Relaxed point defects in PbSr7S8 (P4/mmm)

Each is one defect in a periodic cell, named by the atoms that it adds and removes. Nearby atoms may have rearranged, and its site needn't be the most stable one. Unless it was free, the lattice is the bulk crystal's, which may come from another functional.

One S vacancy (Pb3S23Sr21, charge +2), loosely relaxed in r2SCAN+rVV10:
47
Lattice="0 -8.5005 -6.005 8.5005 0 -6.005 8.5005 -8.5005 6.005" pbc="T T T"
Sr 10.746 -10.745 -9.015
S 4.309 -8.502 -9.007
S 8.503 -4.308 -9.007
S 14.887 -14.887 -5.976
Sr 8.501 -12.752 -6.001
Sr 12.75 -12.749 -6.006
S 6.377 -10.622 -6.017
S 10.611 -10.613 -6.038
Sr 4.25 -8.501 -6.006
Sr 12.752 -8.502 -6.001
S 2.121 -6.38 -5.998
S 6.371 -6.372 -6.014
S 10.621 -6.377 -6.017
Sr 8.499 -4.249 -6.007
S 6.377 -2.125 -5.998
Pb 8.5 -8.5 -5.875
S 8.492 -8.492 -3.115
Sr 10.617 -14.861 -3.008
Sr 14.756 -14.755 -2.999
S 8.5 -12.749 -3.004
S 12.73 -12.731 -3.004
Sr 6.38 -10.639 -3.001
Sr 10.627 -10.627 -3.01
Sr 14.861 -10.618 -3.007
S 4.189 -8.495 -3.007
S 12.75 -8.499 -3.004
Sr 6.38 -6.38 -3.008
Sr 10.638 -6.381 -3.002
Sr 2.215 -6.282 -3.004
S 4.249 -4.251 -3.004
S 8.496 -4.189 -3.007
Sr 6.281 -2.217 -3.006
Sr 8.499 -12.749 -0.007
Sr 12.733 -12.734 -0.015
S 6.373 -10.628 -0.002
S 10.616 -10.617 0.006
Pb 8.501 -8.498 -0.003
Sr 12.75 -8.5 -0.007
S 6.381 -6.382 -0.01
S 10.627 -6.373 -0.002
Sr 4.264 -4.264 0.012
S 2.126 -2.126 0.005
Sr 10.619 -10.62 3.004
Sr 6.375 -6.374 3.007
S 4.27 -4.271 3.002
S 8.508 -8.508 3.114
Pb 8.501 -8.496 5.873

One S vacancy (Pb3S23Sr21, charge -2), relaxed in r2SCAN+rVV10:
47
Lattice="0 -8.5005 -6.005 8.5005 0 -6.005 8.5005 -8.5005 6.005" pbc="T T T"
Pb 8.489 -8.481 -11.752
Sr 10.571 -10.573 -9.01
S 4.264 -8.501 -9.003
Sr 6.429 -6.425 -9.008
S 8.501 -4.26 -9.005
Pb 8.531 -8.501 -6.268
S 14.835 -14.829 -5.975
Sr 12.748 -12.752 -6.007
S 6.332 -10.671 -6.037
S 10.666 -10.671 -6.039
Sr 4.252 -8.499 -6.006
Sr 12.74 -8.502 -6.016
S 2.172 -6.325 -5.975
S 6.346 -6.34 -6.03
S 10.672 -6.326 -6.039
Sr 4.254 -4.251 -6.002
Sr 8.5 -4.247 -6.008
S 6.331 -2.167 -5.976
Sr 10.589 -14.916 -2.969
S 8.499 -12.752 -3.004
S 12.755 -12.756 -3
Sr 6.405 -10.59 -3.037
Sr 10.589 -10.592 -3.036
Sr 14.914 -10.589 -2.97
S 4.234 -8.499 -3.01
S 12.748 -8.501 -3.005
Sr 2.06 -6.439 -3.006
Sr 6.402 -6.407 -3.032
Sr 10.58 -6.415 -3.039
S 4.251 -4.248 -3.005
S 8.497 -4.239 -3.01
S 12.741 -4.247 -3.009
Sr 6.437 -2.062 -3.003
S 8.485 -8.501 -2.82
Sr 8.499 -12.755 0.006
S 6.347 -10.651 0
S 10.65 -10.646 -0.006
Pb 8.495 -8.504 -0.002
Sr 12.76 -8.498 0.007
S 6.349 -6.353 0.003
S 10.65 -6.352 -0.002
Sr 4.247 -4.245 -0.007
Sr 8.5 -4.245 -0.009
S 2.156 -2.157 0.022
S 8.507 -8.507 2.816
Sr 10.596 -10.594 3.029
Sr 6.407 -6.41 3.033

One S vacancy (Pb3S23Sr21, charge +1, atomic moments summing to 0.3 μB), loosely relaxed in r2SCAN+rVV10:
47
Lattice="0 -8.5005 -6.005 8.5005 0 -6.005 8.5005 -8.5005 6.005" pbc="T T T"
Sr 10.672 -10.672 -9.011
S 4.28 -8.502 -9.009
S 8.502 -4.28 -9.008
S 14.876 -14.876 -5.989
Sr 12.75 -12.749 -6.007
S 6.369 -10.63 -6.016
S 10.623 -10.624 -6.024
Pb 0.001 -8.499 -6.001
Sr 4.249 -8.501 -6.007
Pb 8.498 -8.499 -6.014
S 2.13 -6.37 -5.997
S 6.367 -6.368 -6.011
S 10.63 -6.369 -6.016
Sr 8.5 -4.25 -6.007
S 6.37 -2.131 -5.997
S 8.497 -8.498 -3.091
Sr 10.613 -14.875 -3.002
Sr 14.829 -14.828 -3.002
S 12.754 -12.755 -3.003
S 8.499 -12.749 -3.004
Sr 6.384 -10.624 -3.007
Sr 10.625 -10.624 -3.011
Sr 14.875 -10.614 -3.002
S 4.218 -8.496 -3.005
S 12.75 -8.499 -3.004
Sr 6.386 -6.386 -3.008
Sr 10.623 -6.386 -3.007
Sr 2.163 -6.334 -3.004
S 4.25 -4.251 -3.004
S 8.496 -4.218 -3.006
Sr 6.334 -2.164 -3.005
Sr 8.5 -12.75 -0.005
Sr 12.741 -12.741 -0.012
S 6.369 -10.632 -0.002
S 10.622 -10.623 0
Sr 4.25 -8.5 0.001
Pb 8.5 -8.499 -0.003
Sr 12.75 -8.501 -0.005
S 6.375 -6.376 -0.003
S 10.631 -6.369 -0.002
Sr 4.257 -4.258 0.008
Sr 8.499 -4.251 0.001
S 2.13 -2.13 0.003
Sr 10.615 -10.615 3.005
Sr 6.376 -6.376 3.008
S 4.245 -4.246 3
S 8.503 -8.503 3.089

One S vacancy (Pb3S23Sr21, charge -1, atomic moments summing to 0.4 μB), relaxed in r2SCAN+rVV10:
47
Lattice="0 -8.5005 -6.005 8.5005 0 -6.005 8.5005 -8.5005 6.005" pbc="T T T"
Pb 8.495 -8.494 -11.726
Sr 10.624 -10.625 -9.01
S 4.265 -8.502 -9.005
S 8.502 -4.264 -9.005
Pb 8.507 -8.503 -6.291
S 14.851 -14.85 -5.978
Sr 12.75 -12.75 -6.006
S 6.345 -10.655 -6.037
S 10.648 -10.649 -6.036
Sr 4.25 -8.5 -6.006
S 6.353 -6.351 -6.028
S 2.154 -6.344 -5.978
S 10.652 -6.347 -6.036
Sr 8.499 -4.249 -6.006
S 6.347 -2.152 -5.979
Sr 10.59 -14.907 -2.983
Sr 14.875 -14.875 -3.004
S 8.5 -12.75 -3.004
S 12.751 -12.751 -3.001
Sr 6.408 -10.594 -3.026
Sr 10.595 -10.596 -3.023
Sr 14.907 -10.59 -2.984
S 4.234 -8.498 -3.008
S 12.75 -8.5 -3.004
Sr 2.119 -6.379 -3.005
Sr 6.408 -6.408 -3.022
Sr 10.592 -6.41 -3.025
S 4.249 -4.249 -3.004
S 8.497 -4.235 -3.008
Sr 6.379 -2.12 -3.005
S 8.496 -8.498 -2.886
Sr 8.499 -12.75 0.001
Sr 12.75 -12.749 -0.004
S 6.352 -10.647 -0.002
S 10.645 -10.645 -0.003
Sr 4.249 -8.501 -0.005
Pb 8.499 -8.501 -0.002
Sr 12.751 -8.499 0.002
S 6.353 -6.355 -0.001
S 10.648 -6.352 -0.002
Sr 4.249 -4.251 0.001
Sr 8.5 -4.25 -0.004
S 2.147 -2.148 0.018
S 8.502 -8.502 2.883
Sr 10.592 -10.591 3.017
Sr 6.404 -6.404 3.019
S 4.248 -4.249 2.998

One Sr vacancy (Pb3S24Sr20, charge -2), relaxed in r2SCAN+rVV10:
47
Lattice="0 -8.5005 -6.005 8.5005 0 -6.005 8.5005 -8.5005 6.005" pbc="T T T"
Sr 10.635 -10.609 -9.021
S 4.254 -8.502 -8.996
S 8.502 -8.502 -9.011
S 8.498 -4.249 -8.888
S 14.839 -14.946 -6.007
Sr 12.837 -12.741 -6.002
S 6.378 -10.643 -6.015
S 10.643 -10.632 -6.023
Sr 4.257 -8.517 -6.018
Pb 8.502 -8.5 -6.008
S 2.184 -6.451 -6.015
S 6.364 -6.369 -5.996
S 10.632 -6.36 -6.004
Sr 8.492 -4.232 -6.002
Sr 14.917 -14.839 -3.062
S 8.51 -12.753 -3.132
Sr 2.07 -6.336 -3.066
Sr 10.592 -14.852 -2.972
S 12.755 -12.752 -3.008
S 4.252 -12.745 -3.005
Sr 10.593 -10.665 -2.951
Sr 14.916 -10.65 -3.042
S 4.254 -8.501 -3.007
S 8.506 -8.501 -3.024
S 12.754 -8.499 -3.024
Sr 6.373 -6.394 -3.001
Sr 10.64 -6.395 -2.989
S 4.256 -4.258 -3.011
S 8.503 -4.25 -3.008
Sr 6.367 -2.106 -3.025
Sr 6.437 -10.666 -2.947
Pb 8.499 -16.885 -0.01
Sr 12.671 -12.761 -0.013
S 14.833 -10.662 -0.001
S 6.323 -10.551 0.001
S 10.671 -10.557 -0.007
Pb 8.507 -8.614 0.006
Sr 4.25 -8.486 0.003
Sr 12.754 -8.502 -0.005
S 6.346 -6.352 -0.008
S 10.675 -6.341 -0.008
Sr 4.254 -4.251 -0.005
Sr 8.517 -4.271 -0.014
S 2.163 -2.153 -0.002
Sr 10.579 -10.658 2.944
S 8.504 -8.501 2.99
Sr 6.429 -6.344 3.05

One Pb vacancy (Pb2S24Sr21, charge -2), relaxed in r2SCAN+rVV10:
47
Lattice="0 -8.5005 -6.005 8.5005 0 -6.005 8.5005 -8.5005 6.005" pbc="T T T"
Sr 10.593 -10.593 -9.072
S 8.497 -8.499 -8.893
Pb 8.487 -8.487 -6.07
S 14.792 -14.793 -6.006
Sr 12.747 -12.748 -5.998
S 6.366 -10.639 -6.016
S 10.635 -10.636 -6.024
Sr 4.178 -8.499 -6.015
S 6.378 -6.378 -6.017
S 10.639 -6.365 -6.016
Sr 4.253 -4.252 -6.008
Sr 8.497 -4.179 -6.015
Sr 2.093 -6.406 -3.06
Sr 6.404 -2.095 -3.06
Sr 10.6 -14.912 -2.953
Sr 14.897 -14.897 -3.049
S 8.502 -12.746 -3.011
S 12.738 -12.738 -3.015
Sr 6.388 -10.618 -3.007
Sr 10.613 -10.613 -2.993
Sr 14.912 -10.601 -2.953
S 4.26 -8.504 -2.999
S 8.499 -8.5 -3.005
S 12.746 -8.502 -3.011
Sr 6.386 -6.385 -3.02
Sr 10.618 -6.389 -3.007
S 0.003 -4.252 -3.005
S 4.259 -4.261 -2.995
S 8.504 -4.26 -3
Sr 2.101 -2.101 -2.965
S 4.253 -0.002 -3.005
S 10.689 -14.81 -0.004
Sr 8.5 -12.821 0.004
S 14.811 -10.688 -0.004
S 6.359 -10.632 0.003
S 10.627 -10.628 0.004
Sr 4.248 -8.499 -0.002
Sr 12.82 -8.501 0.004
S 6.37 -6.371 0.012
S 10.632 -6.359 0.003
Sr 4.26 -4.259 -0.011
Sr 8.499 -4.25 -0.002
S 2.212 -2.214 -0.007
Pb 8.517 -8.518 0.06
S 8.501 -8.501 2.883
S 4.249 -4.25 3
Sr 6.407 -6.407 3.059

One Pb vacancy (Pb2S24Sr21, charge -1, atomic moments summing to 0.7 μB), relaxed in r2SCAN+rVV10:
47
Lattice="0 -8.5005 -6.005 8.5005 0 -6.005 8.5005 -8.5005 6.005" pbc="T T T"
Sr 10.608 -10.61 -9.066
S 8.502 -8.5 -8.731
S 14.791 -14.79 -6.004
Sr 12.74 -12.742 -6.003
S 6.389 -10.627 -6.003
S 10.612 -10.612 -6.011
Sr 4.178 -8.502 -6.018
Pb 8.48 -8.482 -6.007
S 6.398 -6.396 -6.005
S 10.625 -6.39 -6.003
S 2.188 -6.319 -6.006
Sr 8.504 -4.177 -6.018
S 6.316 -2.19 -6.007
Sr 2.102 -6.385 -3.052
Sr 6.386 -2.1 -3.052
Sr 10.611 -14.894 -2.955
Sr 14.889 -14.891 -3.042
S 8.497 -12.743 -3.013
S 12.75 -12.748 -3.02
Sr 6.359 -10.637 -3.004
Sr 10.644 -10.647 -2.991
Sr 14.896 -10.61 -2.956
S 4.254 -8.5 -3.002
S 8.504 -8.503 -3.007
S 12.74 -8.499 -3.013
Sr 6.361 -6.363 -3.017
Sr 10.639 -6.358 -3.004
S 4.26 -4.258 -2.996
S 8.497 -4.256 -3.003
Sr 2.116 -2.119 -2.966
Sr 8.506 -12.829 0.002
Sr 12.747 -12.75 -0.006
S 6.382 -10.62 -0.005
S 10.6 -10.599 -0.002
Sr 4.254 -8.504 -0.005
Pb 8.515 -8.517 -0.006
Sr 12.829 -8.504 0.002
S 6.386 -6.383 0.003
S 10.616 -6.383 -0.004
Sr 4.253 -4.256 -0.013
Sr 8.505 -4.253 -0.005
S 2.208 -2.206 -0.005
S 8.506 -8.505 2.717
S 8.497 -12.75 2.997
S 12.747 -8.5 2.997
S 4.254 -4.253 2.997
Sr 6.397 -6.399 3.057

One interstitial S atom (Pb3S25Sr21, charge -2), relaxed in r2SCAN+rVV10:
49
Lattice="0 -8.5005 -6.005 8.5005 0 -6.005 8.5005 -8.5005 6.005" pbc="T T T"
Sr 10.627 -10.701 -8.967
S 8.15 -8.494 -8.656
Sr 4.295 -8.517 -6.062
S 14.811 -14.794 -5.997
Sr 8.502 -12.738 -6.014
Sr 12.752 -12.715 -6.015
S 6.333 -10.706 -5.977
S 10.635 -10.634 -5.979
Pb 8.413 -8.51 -5.98
Sr 12.781 -8.506 -5.962
S 10.62 -6.44 -5.965
S 6.33 -6.344 -5.976
Sr 8.479 -4.299 -6.026
S 6.356 -2.154 -5.994
S 2.109 -8.518 -4.499
Sr 10.616 -14.852 -3.073
S 16.939 -12.768 -3.053
S 12.758 -12.692 -3.051
Sr 14.811 -14.859 -2.988
S 8.498 -12.732 -3.047
Sr 6.422 -10.62 -2.982
Sr 10.626 -10.612 -3.002
Sr 14.912 -10.607 -2.98
S 12.781 -8.497 -2.972
Sr 6.42 -6.385 -2.979
Sr 10.634 -6.39 -3.007
Sr 2.114 -6.325 -2.952
S 4.279 -4.282 -3.048
S 8.503 -4.268 -3.001
Sr 6.334 -2.148 -2.996
S 8.563 -8.5 -2.911
S 4.573 -8.506 -2.761
S 10.618 -14.522 -0.278
S 2.141 -2.52 -0.282
Pb 8.566 -16.945 -0.033
Sr 8.479 -12.704 -0.029
Sr 12.75 -12.708 -0.036
S 6.374 -10.629 0.041
S 10.64 -10.574 -0.039
Pb 8.506 -8.493 -0.009
Sr 12.778 -8.483 0.001
S 10.649 -6.334 -0.041
Sr 4.262 -4.33 -0.025
S 6.412 -6.358 0.056
Sr 10.612 -10.665 2.938
S 8.523 -8.497 2.931
S 12.687 -8.505 2.951
Sr 6.412 -6.378 3.029
S 4.283 -4.28 3

One interstitial Sr atom (Pb3S24Sr22, charge +2), relaxed in r2SCAN+rVV10:
49
Lattice="0 -8.5005 -6.005 8.5005 0 -6.005 8.5005 -8.5005 6.005" pbc="T T T"
S 8.484 -8.471 -8.752
Sr 10.673 -10.919 -8.743
Sr 4.668 -8.486 -6.186
S 14.8 -14.896 -6.067
Sr 12.737 -12.782 -5.963
S 6.482 -10.666 -5.999
Sr 12.749 -8.516 -5.99
S 6.466 -6.29 -6.003
Sr 4.293 -4.213 -6.003
Sr 8.538 -4.207 -5.972
S 10.646 -10.666 -5.915
Pb 8.611 -8.496 -5.902
S 10.684 -6.334 -5.922
Sr 1.889 -8.507 -4.69
Sr 14.816 -10.656 -3.091
S 4.197 -8.496 -3.061
S 12.803 -16.982 -3.044
Sr 10.627 -14.875 -3.001
Sr 14.918 -14.829 -3.01
S 8.486 -12.788 -2.982
S 12.758 -12.782 -2.998
Sr 6.399 -10.655 -2.996
Sr 10.613 -10.66 -2.953
S 12.741 -8.525 -3.004
Sr 6.393 -6.376 -3.006
Sr 10.624 -6.438 -2.967
S 8.498 -4.278 -2.989
S 12.779 -4.298 -2.963
S 4.329 -4.176 -2.992
Sr 6.443 -2.116 -3.017
S 8.485 -8.521 -2.915
Sr 2.182 -6.048 -2.759
Pb 16.423 -8.463 -0.408
S 14.82 -10.58 -0.072
Pb 8.467 -8.53 -0.064
S 2.286 -2.286 -0.058
S 10.719 -14.698 -0.038
Sr 8.499 -12.719 -0.006
S 6.333 -10.661 -0.035
S 10.622 -10.65 0.02
Sr 12.63 -8.502 -0.019
S 6.38 -6.424 -0.036
S 10.608 -6.376 0.015
Sr 4.373 -4.271 0.038
Sr 8.504 -4.311 0.05
Sr 6.332 -6.369 2.924
S 8.499 -12.684 3.014
Sr 10.649 -10.564 2.99
S 8.407 -8.502 2.982

One interstitial Sr atom (Pb3S24Sr22, charge +1, atomic moments summing to 0.5 μB), relaxed in r2SCAN+rVV10:
49
Lattice="0 -8.5005 -6.005 8.5005 0 -6.005 8.5005 -8.5005 6.005" pbc="T T T"
S 12.796 -12.803 -8.959
S 4.32 -8.483 -9.033
Sr 6.422 -6.322 -8.993
Sr 10.696 -10.878 -8.773
S 8.476 -8.476 -8.714
Sr 4.611 -8.501 -6.139
S 6.478 -10.671 -5.976
Sr 12.749 -8.51 -5.997
S 6.463 -6.322 -5.978
Sr 4.293 -4.236 -5.983
Sr 8.551 -4.225 -5.963
S 6.314 -2.244 -5.968
S 14.781 -14.695 -5.946
Sr 12.729 -12.728 -5.941
S 10.642 -10.651 -5.923
Pb 8.592 -8.488 -5.89
S 10.697 -6.345 -5.924
Sr 1.617 -8.53 -4.867
S 4.103 -8.498 -3.116
Sr 10.654 -14.869 -2.996
S 8.494 -12.78 -2.975
S 12.767 -12.748 -2.976
Sr 6.396 -10.65 -2.987
Sr 14.845 -10.618 -3.048
S 8.484 -8.521 -2.966
S 12.724 -8.518 -3.022
Sr 6.395 -6.389 -2.995
Sr 10.629 -6.43 -2.965
S 8.515 -4.279 -2.971
S 4.334 -4.213 -2.964
Sr 2.179 -2.08 -3.007
Sr 6.445 -2.124 -2.993
Sr 10.62 -10.651 -2.948
Sr 2.185 -6.111 -2.786
Pb 16.131 -8.458 -0.636
Pb 8.518 -8.525 -0.064
S 10.742 -14.685 -0.034
Sr 8.513 -12.704 0.013
S 6.346 -10.619 -0.022
S 10.66 -10.634 0.02
Sr 12.704 -8.492 -0.021
S 6.398 -6.434 -0.013
S 10.649 -6.364 0.01
Sr 4.396 -4.302 0.048
S 2.341 -2.339 -0.044
Sr 8.518 -4.311 0.055
S 8.566 -8.502 2.776
S 8.519 -12.681 3.035
Sr 6.361 -6.399 2.974

One interstitial Pb atom (Pb4S24Sr21, charge +4), loosely relaxed in r2SCAN+rVV10:
49
Lattice="0 -8.5005 -6.005 8.5005 0 -6.005 8.5005 -8.5005 6.005" pbc="T T T"
Sr 6.449 -6.304 -8.995
Sr 10.702 -10.901 -8.731
S 8.698 -8.447 -8.673
Sr 4.66 -8.464 -6.181
S 14.873 -14.908 -6.042
Sr 8.528 -12.795 -5.96
Sr 12.756 -12.764 -5.958
S 6.53 -10.619 -5.99
Sr 12.738 -8.493 -5.97
S 2.27 -6.289 -5.962
S 6.497 -6.277 -6.003
Sr 4.345 -4.189 -5.984
Sr 8.566 -4.21 -5.965
S 10.649 -10.627 -5.889
S 10.711 -6.293 -5.896
Pb 8.647 -8.506 -5.817
Pb 1.675 -8.465 -4.781
S 3.972 -8.459 -3.224
S 12.845 -16.961 -3.05
Sr 14.816 -10.662 -3.122
Sr 10.664 -14.863 -3.029
S 4.311 -12.782 -2.958
S 8.516 -12.783 -2.966
S 12.781 -12.788 -2.967
Sr 6.415 -10.673 -3.016
S 8.486 -8.503 -2.973
S 12.777 -8.505 -2.998
Sr 10.66 -6.401 -2.952
Sr 6.4 -6.324 -3.032
S 8.512 -4.252 -2.997
S 4.358 -4.12 -2.961
Sr 6.479 -2.086 -2.99
Sr 10.655 -10.661 -2.933
Sr 2.222 -6.008 -2.736
Pb 16.386 -8.463 -0.556
S 6.345 -10.618 -0.065
Pb 8.462 -8.491 -0.094
S 6.396 -6.425 -0.064
Sr 8.499 -12.69 0.004
S 10.639 -10.664 0.027
S 14.898 -10.553 -0.048
Sr 12.639 -8.49 -0.02
S 10.623 -6.367 0.019
S 2.326 -2.115 0.028
Sr 4.412 -4.242 0.053
S 8.45 -8.494 2.885
Sr 6.35 -6.34 2.904
S 8.529 -12.65 3.024
Sr 10.691 -10.543 2.963

One interstitial Pb atom (Pb4S24Sr21, charge +2), relaxed in r2SCAN+rVV10:
49
Lattice="0 -8.5005 -6.005 8.5005 0 -6.005 8.5005 -8.5005 6.005" pbc="T T T"
S 12.778 -12.786 -8.972
Sr 10.677 -10.861 -8.775
S 8.46 -8.477 -8.729
S 14.814 -14.896 -6.053
Sr 4.626 -8.492 -6.141
Sr 12.735 -12.775 -5.972
S 6.466 -10.673 -5.994
Sr 12.753 -8.512 -5.987
S 6.452 -6.292 -6
Sr 4.298 -4.213 -5.999
Sr 8.541 -4.232 -5.974
S 10.648 -10.658 -5.922
Pb 8.6 -8.506 -5.893
S 10.682 -6.345 -5.924
Pb 1.791 -8.493 -4.759
Sr 14.816 -10.667 -3.093
S 12.787 -16.986 -3.032
Sr 10.629 -14.872 -3.022
Sr 14.906 -14.836 -2.999
S 8.489 -12.783 -2.986
S 12.757 -12.782 -2.999
Sr 10.62 -10.657 -2.956
Sr 6.401 -10.648 -2.999
S 4.233 -8.494 -3.035
S 12.751 -8.519 -2.996
Sr 6.4 -6.374 -3.004
Sr 10.628 -6.42 -2.97
S 8.504 -4.264 -2.992
S 4.326 -4.188 -2.994
Sr 6.429 -2.119 -3.001
S 8.497 -8.516 -2.908
Sr 2.192 -6.103 -2.776
Pb 16.411 -8.472 -0.424
S 10.718 -14.693 -0.066
S 14.833 -10.584 -0.064
Pb 8.462 -8.518 -0.072
S 2.261 -2.282 -0.078
Sr 8.497 -12.715 -0.006
S 6.338 -10.659 -0.034
S 10.627 -10.652 0.013
Sr 12.635 -8.502 -0.013
S 6.383 -6.414 -0.03
S 10.614 -6.375 0.009
Sr 4.359 -4.272 0.035
Sr 8.512 -4.299 0.039
Sr 6.334 -6.359 2.928
S 8.5 -12.705 3.009
Sr 10.654 -10.588 2.974
S 8.411 -8.509 2.98

One interstitial Pb atom (Pb4S24Sr21, charge +3, atomic moments summing to 0.7 μB), relaxed in r2SCAN+rVV10:
49
Lattice="0 -8.5005 -6.005 8.5005 0 -6.005 8.5005 -8.5005 6.005" pbc="T T T"
Sr 6.435 -6.308 -8.998
Sr 10.705 -10.867 -8.747
S 8.588 -8.451 -8.694
Sr 4.656 -8.469 -6.16
S 14.847 -14.887 -6.05
Sr 8.533 -12.788 -5.961
Sr 12.753 -12.757 -5.966
S 6.513 -10.635 -5.991
Sr 12.754 -8.494 -5.982
S 6.488 -6.275 -5.999
Sr 4.336 -4.191 -5.991
Sr 8.564 -4.207 -5.968
S 10.659 -10.635 -5.902
S 10.71 -6.302 -5.906
Pb 8.636 -8.491 -5.842
Pb 1.732 -8.471 -4.774
Sr 14.827 -10.653 -3.107
S 4.121 -8.467 -3.127
S 12.827 -16.964 -3.041
Sr 10.656 -14.854 -3.029
S 4.303 -12.775 -2.962
S 8.511 -12.772 -2.975
S 12.78 -12.774 -2.984
Sr 6.412 -10.649 -3.005
S 12.774 -8.502 -2.999
Sr 10.654 -6.401 -2.958
Sr 6.411 -6.34 -3.015
S 8.521 -4.245 -2.993
S 4.351 -4.145 -2.977
Sr 6.465 -2.094 -2.993
Sr 10.647 -10.65 -2.944
S 8.5 -8.501 -2.94
Sr 2.22 -6.053 -2.752
Pb 16.402 -8.454 -0.504
S 14.871 -10.558 -0.058
Pb 8.474 -8.496 -0.084
S 10.764 -14.735 -0.012
Sr 8.509 -12.691 -0.004
S 10.647 -10.652 0.019
S 6.352 -10.63 -0.049
Sr 12.644 -8.485 -0.018
S 6.402 -6.413 -0.047
S 10.63 -6.36 0.014
Sr 4.405 -4.248 0.045
S 2.318 -2.188 -0.024
S 8.439 -8.49 2.921
Sr 6.351 -6.338 2.912
S 8.528 -12.669 3.017
Sr 10.682 -10.555 2.964

S in place of one Sr atom (Pb3S25Sr20, charge +2), relaxed in r2SCAN+rVV10:
48
Lattice="0 -8.5005 -6.005 8.5005 0 -6.005 8.5005 -8.5005 6.005" pbc="T T T"
Sr 10.589 -10.626 -9.01
S 8.502 -8.504 -9.025
Sr 6.422 -6.456 -8.951
Sr 12.703 -12.775 -6.161
S 14.805 -14.841 -5.953
S 6.343 -10.654 -6.017
S 10.666 -10.712 -5.978
Sr 4.31 -8.523 -6.016
Pb 8.424 -8.46 -6.025
Sr 12.682 -8.516 -6.024
S 6.413 -6.451 -6.034
S 10.609 -6.359 -6.008
Sr 8.441 -4.256 -6.007
Pb 8.498 -0.083 -5.964
Sr 10.525 -14.959 -3.107
S 16.956 -12.748 -3.051
Sr 10.509 -10.556 -3.081
Sr 6.315 -6.345 -3.077
S 8.499 -12.768 -2.986
Sr 6.339 -10.612 -3.026
Sr 14.918 -10.562 -2.972
S 4.207 -8.496 -3.032
S 8.442 -8.494 -2.979
S 12.712 -8.548 -2.991
Sr 10.571 -6.392 -3.032
S 4.212 -4.253 -2.968
S 8.476 -4.258 -3.016
Sr 6.342 -2.164 -3.033
Sr 2.137 -6.349 -2.949
Sr 2.145 -2.181 -2.94
S 12.648 -12.76 -2.412
S 12.213 -12.815 -0.349
S 10.933 -14.438 -0.1
S 11 -11.128 -0.07
Sr 8.34 -12.743 -0.007
S 6.288 -10.652 0.026
S 15.08 -10.402 -0.006
Sr 12.803 -8.48 -0.009
Pb 8.355 -8.416 -0.029
S 6.441 -6.484 0
S 10.615 -6.391 -0.014
Sr 4.232 -4.266 -0.015
Sr 8.478 -4.234 -0.033
S 2.113 -2.116 0.001
S 8.494 -8.523 2.981
S 12.694 -8.484 2.974
Sr 6.352 -6.404 3.014
S 4.243 -4.28 2.968

S in place of one Sr atom (Pb3S25Sr20, charge +4), relaxed in r2SCAN+rVV10:
48
Lattice="0 -8.5005 -6.005 8.5005 0 -6.005 8.5005 -8.5005 6.005" pbc="T T T"
S 8.854 -8.047 -9.166
Sr 10.666 -10.574 -9.042
S 4.236 -8.472 -8.975
S 14.866 -14.882 -6.002
Sr 12.727 -12.754 -6.019
S 6.592 -10.388 -6.038
S 10.397 -10.419 -6.011
S 6.545 -6.54 -6.037
Sr 4.251 -8.543 -5.942
S 10.4 -6.552 -5.95
Sr 8.527 -4.273 -5.938
Sr 4.267 -4.2 -5.921
Pb 8.533 -8.446 -5.644
S 2.058 -6.352 -5.521
S 1.621 -6.416 -3.438
Sr 10.588 -14.878 -3.102
S 0.38 -4.732 -3.102
Sr 14.783 -14.897 -3.032
S 8.511 -12.783 -3.011
Sr 6.34 -10.644 -2.992
Sr 10.604 -10.632 -2.964
Sr 14.706 -10.519 -3.045
S 4.287 -8.548 -3.04
S 8.469 -8.486 -3.034
S 12.692 -8.481 -3.017
Sr 6.276 -6.353 -2.972
Sr 10.601 -6.328 -2.955
S 8.484 -4.176 -3.012
S 4.331 -4.146 -3.002
Sr 2.196 -2.12 -3.024
Sr 6.365 -2.106 -3.019
S 12.745 -12.779 -2.94
Pb 16.87 -8.601 -0.214
Sr 8.42 -12.688 -0.096
S 14.926 -10.62 -0.051
Sr 4.205 -8.456 -0.081
Sr 4.144 -4.335 -0.062
S 10.609 -10.664 0.012
S 6.322 -10.633 0.025
Sr 12.696 -8.482 -0.02
S 6.336 -6.357 0.003
S 10.589 -6.347 0.016
Sr 8.456 -4.258 -0.026
S 2.081 -2.129 -0.047
Pb 8.437 -8.493 0.051
S 8.48 -8.559 2.937
Sr 6.321 -6.355 2.981
S 4.216 -4.229 2.968

S in place of one Sr atom (Pb3S25Sr20, charge -4), relaxed in r2SCAN+rVV10:
48
Lattice="0 -8.5005 -6.005 8.5005 0 -6.005 8.5005 -8.5005 6.005" pbc="T T T"
S 7.986 -8.696 -9.332
Sr 10.62 -10.302 -9.035
S 10.654 -7.577 -8.21
Pb 8.883 -8.154 -6.464
S 6.334 -10.736 -6.052
S 6.35 -6.256 -6.075
S 14.836 -14.819 -6.042
Sr 8.499 -12.689 -6.03
Sr 12.776 -12.683 -6.014
S 10.673 -10.669 -5.98
Sr 4.322 -8.481 -5.992
Sr 4.176 -4.299 -5.976
Sr 8.509 -4.198 -6.014
S 10.617 -6.074 -5.494
S 4.755 -8.694 -3.198
Sr 6.559 -10.706 -3.066
Sr 6.382 -6.378 -3.071
Sr 10.619 -14.919 -2.986
Sr 14.91 -14.852 -3.025
S 8.577 -12.807 -2.994
S 4.31 -12.709 -2.957
S 12.721 -12.731 -3.021
S 16.864 -12.618 -3.007
Sr 10.637 -10.577 -3.032
Sr 14.834 -10.57 -3.026
S 12.739 -8.457 -2.989
S 4.189 -4.276 -3.027
S 8.491 -4.195 -2.961
Sr 6.222 -2.268 -2.995
Sr 2.09 -2.2 -3.003
S 8.592 -8.483 -2.878
Sr 10.616 -6.309 -2.791
Sr 4.102 -8.318 -0.264
S 10.617 -14.895 -0.095
S 14.765 -10.678 -0.056
Pb 8.511 -16.948 0.015
S 6.391 -10.61 -0.024
S 10.616 -10.628 -0.02
Pb 8.445 -8.518 -0.049
Sr 12.77 -8.507 0.026
S 6.371 -6.343 -0.021
Sr 4.2 -4.233 -0.015
S 2.126 -2.057 -0.027
Sr 8.548 -12.805 0.075
S 10.675 -6.319 0.096
S 8.469 -8.487 2.96
S 12.672 -8.505 2.989
Sr 6.362 -6.366 2.963
